Relaxed surfaces of CdZn7O8 (Cm)

Miller indices refer to the conventional cell with roughly a = 10.5 Å, b = 6.6 Å, c = 7.8 Å, beta = 132.8°. A slab's termination, or an adsorbate's site, needn't be the most stable one. Unless it was free, the lattice is the bulk crystal's, which may come from another functional.

A (001) slab (2 Cd, 16 O and 14 Zn atoms), relaxed in r2SCAN with the first 16 atoms held:
32
Lattice="6.2152 0 0 -2.7648 5.5664 0 0 0 23.903" pbc="T T F"
Zn 0.851 1.416 10.078
O -0.832 2.47 10.085
Zn 2.561 4.174 10.078
O 0.868 5.213 10.085
O 2.339 2.403 10.883
Zn 4.009 1.367 11.009
Zn -0.602 4.226 10.997
O -2.294 5.274 11.023
Zn 6.192 0.015 12.931
O 4.479 1.076 12.929
Cd 1.667 2.82 12.88
O -0.177 3.962 12.905
Zn 3.075 0.032 13.896
O 1.35 0.976 13.943
Zn 4.79 2.799 13.896
O 3.177 3.923 13.943
Cd 6.145 0.044 7.184
O 4.382 1.136 7.213
O -0.07 3.896 7.345
Zn 1.485 2.932 7.639
Zn 3.118 0.045 8.149
Zn 4.797 2.754 8.149
O 1.461 1.118 8.21
O 3.099 3.76 8.21
O -0.84 2.448 15.784
O 0.884 5.23 15.784
Zn 0.84 1.375 15.876
Zn 2.593 4.203 15.876
Zn 3.795 1.5 16.349
Zn -0.694 4.283 16.362
O 2.243 2.462 16.602
O -2.236 5.239 16.704

A (010) slab (4 Cd, 32 O and 28 Zn atoms), relaxed in r2SCAN:
64
Lattice="7.7465 0 0 -0.5778 7.7611 0 0 0 27.497" pbc="T T F"
O 4.51 3.516 7.104
Zn 5.212 1.847 7.448
O 5.428 0.038 7.489
Zn 5.717 4.685 7.701
Cd 7.427 0.071 8.663
Zn 3.358 3.877 8.75
O 6.78 5.687 8.679
O 6.742 2.155 8.786
Zn 3.692 7.115 8.765
O 2.155 2.42 8.941
O 2.632 5.638 9.002
Zn 0.496 3.22 9.264
O 4.794 3.804 10.243
O 4.307 0.55 10.393
O 0.449 7.648 10.444
Zn 2.437 1.269 10.476
Zn 5.624 2.04 10.458
Zn 6.2 5.166 10.53
Zn 1.414 5.935 10.478
O 0.239 4.365 10.772
Cd 3.491 3.984 11.982
Zn 3.989 7.224 12.035
Zn 7.72 0.057 12.102
O 6.702 1.779 12.102
O 2.534 5.915 12.131
O 5.78 6.32 12.062
O 2.115 2.291 12.154
Zn 0.368 3.166 12.309
O 4.298 0.523 13.684
Zn 6.062 5.176 13.702
Zn 1.437 5.891 13.742
O 0.53 7.632 13.696
Zn 2.478 1.295 13.795
Zn 5.6 2.011 13.755
O 4.692 3.751 13.801
O 0.136 4.404 13.813
Zn 3.952 7.046 15.188
O 5.699 6.172 15.343
O 6.696 2.035 15.366
O 2.195 2.439 15.435
Zn 3.558 3.938 15.395
O 2.54 5.66 15.395
Cd 7.653 0.104 15.515
Zn 0.405 3.344 15.462
O 4.401 0.484 16.725
Zn 2.616 1.286 16.967
Zn 5.576 2.055 17.019
Zn 6.022 5.15 17.021
Zn 1.462 5.921 17.039
O 4.612 3.768 17.053
O 0.145 4.431 17.104
O 0.632 7.685 17.254
Zn 4.081 7.101 18.233
O 6.795 1.757 18.495
O 5.739 6.3 18.557
Zn 0.108 3.234 18.732
O 2.58 6.036 18.711
Zn 6.943 7.758 18.747
O 3.196 1.806 18.818
Cd 3.265 3.951 18.834
Zn 2.132 0.804 19.796
O 1.266 3.919 20.008
Zn 1.05 5.728 20.049
O 0.348 7.397 20.393

A (001) slab (2 Cd, 16 O and 14 Zn atoms), relaxed in r2SCAN with the first 16 atoms held:
32
Lattice="6.2152 0 0 -2.7648 5.5664 0 0 0 23.9354" pbc="T T F"
Zn 6.192 0.015 10.043
O 4.479 1.076 10.042
Cd 1.667 2.82 9.993
O -0.177 3.962 10.017
Zn 3.075 0.032 11.008
Zn 4.79 2.799 11.008
O 1.35 0.976 11.055
O 3.177 3.923 11.055
Zn 0.813 1.405 12.88
O -0.88 2.443 12.888
Zn 2.554 4.214 12.88
O 0.87 5.268 12.888
O -2.174 5.2 13.686
Zn 3.866 1.456 13.8
O 2.174 2.505 13.825
Zn -0.503 4.165 13.812
O -0.842 2.465 7.289
O 0.868 5.224 7.289
Zn 0.713 1.487 7.454
Zn 2.436 4.267 7.454
O 2.322 2.413 7.882
Zn -0.568 4.205 8.046
Zn 4 1.373 8.053
O -2.262 5.255 8.109
O 4.356 1.153 15.687
O 0 3.853 15.746
Cd 6.186 0.018 15.808
Zn 1.71 2.792 15.826
Zn 2.907 0.103 16.376
Zn 4.652 2.917 16.376
O 1.459 1.16 16.784
O 3.06 3.744 16.784
